Relaxed structures: Pt(001) on TeO2(100) (paratellurite structure)

The metal film is strained to fit the substrate, and the learned potential PET-MAD placed it. DFT then relaxed the substrate's upper half and the film's two nearest planes, with the rest of the film rigid.

The substrate's slab alone (48 O and 24 Te atoms), relaxed in r2SCAN+rVV10:
72
Lattice="4.7876 7.63 0 -9.5752 7.63 0 0 0 28.1198" pbc="T T F"
Te -2.52 5.615 5.5
Te 2.268 5.615 5.5
Te -2.52 13.245 5.5
O -3.99 4.493 5.656
O 0.797 4.493 5.656
O -3.99 12.123 5.656
O -7.94 7.189 6.24
O -3.152 7.189 6.24
O 1.636 7.189 6.24
O -0.763 2.267 6.436
O -5.55 9.897 6.436
O -0.763 9.897 6.436
O -6.291 5.097 7.035
O -1.504 5.097 7.035
O -6.291 12.727 7.035
Te -0.168 3.647 7.432
Te -4.956 11.277 7.432
Te -0.168 11.277 7.432
Te -9.478 7.7 7.74
Te -4.69 7.699 7.74
Te 0.097 7.699 7.74
O -8.327 9.084 8.291
O -3.539 9.084 8.291
O 1.249 9.084 8.291
O -4.062 6.246 8.774
O 0.726 6.246 8.774
O -4.062 13.876 8.774
O -1.657 3.333 8.88
O -6.445 10.963 8.88
O -1.657 10.963 8.88
O -5.94 8.119 9.389
O -1.153 8.119 9.389
O 3.635 8.119 9.389
Te -2.279 1.908 9.929
Te -7.066 9.537 9.929
Te -2.279 9.537 9.929
Te -2.54 5.708 10.103
Te 2.248 5.707 10.104
Te -2.543 13.335 10.107
O -3.712 4.324 10.661
O 1.074 4.324 10.663
O -3.712 11.948 10.662
O -7.929 7.143 11.16
O -3.137 7.151 11.154
O 1.654 7.15 11.153
O -0.751 2.424 11.305
O -5.534 10.053 11.307
O -0.744 10.05 11.307
O -6.102 5.241 11.782
O -1.314 5.25 11.772
O -6.1 12.878 11.776
Te -0.126 3.905 12.328
Te -4.917 11.528 12.331
Te -0.121 11.527 12.327
Te -4.638 7.46 12.59
Te 0.152 7.456 12.59
Te -4.639 15.096 12.595
O -8.078 8.895 12.998
O -3.304 8.902 13.004
O 1.496 8.879 13.021
O 0.724 6.039 13.553
O -4.054 6.067 13.577
O -4.067 13.705 13.59
O -1.699 3.379 13.829
O -6.453 10.99 13.832
O -1.646 10.967 13.85
O -0.79 0.692 14.371
O -5.6 8.292 14.369
O -0.82 8.251 14.367
Te -7.076 9.402 14.542
Te -2.284 9.38 14.548
Te 2.504 9.412 14.554

The substrate's slab alone (48 O and 24 Te atoms), relaxed in r2SCAN+rVV10:
72
Lattice="4.7876 7.63 0 -9.5752 7.63 0 0 0 28.1198" pbc="T T F"
Te -2.52 5.615 5.5
Te 2.268 5.615 5.5
Te -2.52 13.245 5.5
O -3.99 4.493 5.656
O 0.797 4.493 5.656
O -3.99 12.123 5.656
O -7.94 7.189 6.24
O -3.152 7.189 6.24
O 1.636 7.189 6.24
O -0.763 2.267 6.436
O -5.55 9.897 6.436
O -0.763 9.897 6.436
O -6.291 5.097 7.035
O -1.504 5.097 7.035
O -6.291 12.727 7.035
Te -0.168 3.647 7.432
Te -4.956 11.277 7.432
Te -0.168 11.277 7.432
Te -9.478 7.7 7.74
Te -4.69 7.699 7.74
Te 0.097 7.699 7.74
O -8.327 9.084 8.291
O -3.539 9.084 8.291
O 1.249 9.084 8.291
O -4.062 6.246 8.774
O 0.726 6.246 8.774
O -4.062 13.876 8.774
O -1.657 3.333 8.88
O -6.445 10.963 8.88
O -1.657 10.963 8.88
O -5.94 8.119 9.389
O -1.153 8.119 9.389
O 3.635 8.119 9.389
Te -2.279 1.908 9.929
Te -7.066 9.537 9.929
Te -2.279 9.537 9.929
Te -2.542 5.705 10.098
Te 2.246 5.705 10.098
Te -2.542 13.335 10.098
O -3.726 4.333 10.658
O 1.061 4.333 10.658
O -3.726 11.963 10.658
O -7.917 7.153 11.144
O -3.13 7.153 11.144
O 1.658 7.153 11.144
O -0.753 2.427 11.313
O -5.54 10.057 11.313
O -0.753 10.057 11.313
O -6.117 5.248 11.778
O -1.33 5.248 11.778
O -6.117 12.878 11.778
Te -0.131 3.91 12.329
Te -4.919 11.54 12.329
Te -0.131 11.54 12.329
Te -4.622 7.468 12.583
Te 0.165 7.468 12.583
Te -4.622 15.098 12.583
O -8.05 8.884 12.997
O -3.262 8.884 12.998
O 1.526 8.884 12.997
O -4.063 6.053 13.555
O 0.724 6.053 13.555
O -4.063 13.683 13.555
O -1.666 3.372 13.848
O -6.454 11.002 13.848
O -1.666 11.002 13.848
O -0.773 0.682 14.364
O -5.561 8.312 14.364
O -0.773 8.312 14.364
Te -7.057 9.4 14.545
Te -2.27 9.4 14.545
Te 2.518 9.4 14.545

The strained film alone (56 Pt atoms), relaxed in r2SCAN+rVV10:
56
Lattice="4.7876 7.63 0 -9.5752 7.63 0 0 0 28.1198" pbc="T T F"
Pt -0.393 3.256 16.919
Pt -3.129 3.801 16.919
Pt 3.026 5.436 16.919
Pt 0.291 5.981 16.919
Pt -2.445 6.526 16.919
Pt -5.181 7.071 16.919
Pt -7.917 7.616 16.919
Pt 3.71 8.161 16.919
Pt 0.975 8.706 16.919
Pt -1.761 9.251 16.919
Pt -4.497 9.796 16.919
Pt -7.233 10.341 16.919
Pt -1.077 11.976 16.919
Pt -3.813 12.521 16.919
Pt 0.636 1.624 18.809
Pt -2.1 2.169 18.809
Pt 1.32 4.349 18.809
Pt -1.416 4.894 18.809
Pt -4.152 5.439 18.809
Pt -6.888 5.984 18.809
Pt 2.004 7.074 18.809
Pt -0.732 7.619 18.809
Pt -3.468 8.164 18.809
Pt -6.204 8.709 18.809
Pt -0.048 10.344 18.809
Pt -2.784 10.889 18.809
Pt -5.52 11.434 18.809
Pt -4.836 14.159 18.809
Pt -0.386 3.263 20.721
Pt -3.121 3.808 20.721
Pt 3.034 5.443 20.721
Pt 0.298 5.988 20.721
Pt -2.438 6.533 20.721
Pt -5.173 7.078 20.721
Pt -7.909 7.623 20.721
Pt 3.718 8.168 20.721
Pt 0.982 8.713 20.721
Pt -1.754 9.258 20.721
Pt -4.489 9.803 20.721
Pt -7.225 10.348 20.721
Pt -1.07 11.983 20.721
Pt -3.805 12.528 20.721
Pt 0.64 1.628 22.684
Pt -2.095 2.173 22.684
Pt 1.324 4.353 22.684
Pt -1.411 4.898 22.684
Pt -4.147 5.443 22.684
Pt -6.883 5.988 22.684
Pt 2.008 7.078 22.684
Pt -0.728 7.623 22.684
Pt -3.463 8.168 22.684
Pt -6.199 8.713 22.684
Pt -0.044 10.348 22.684
Pt -2.779 10.893 22.684
Pt -5.515 11.438 22.684
Pt -4.831 14.163 22.684
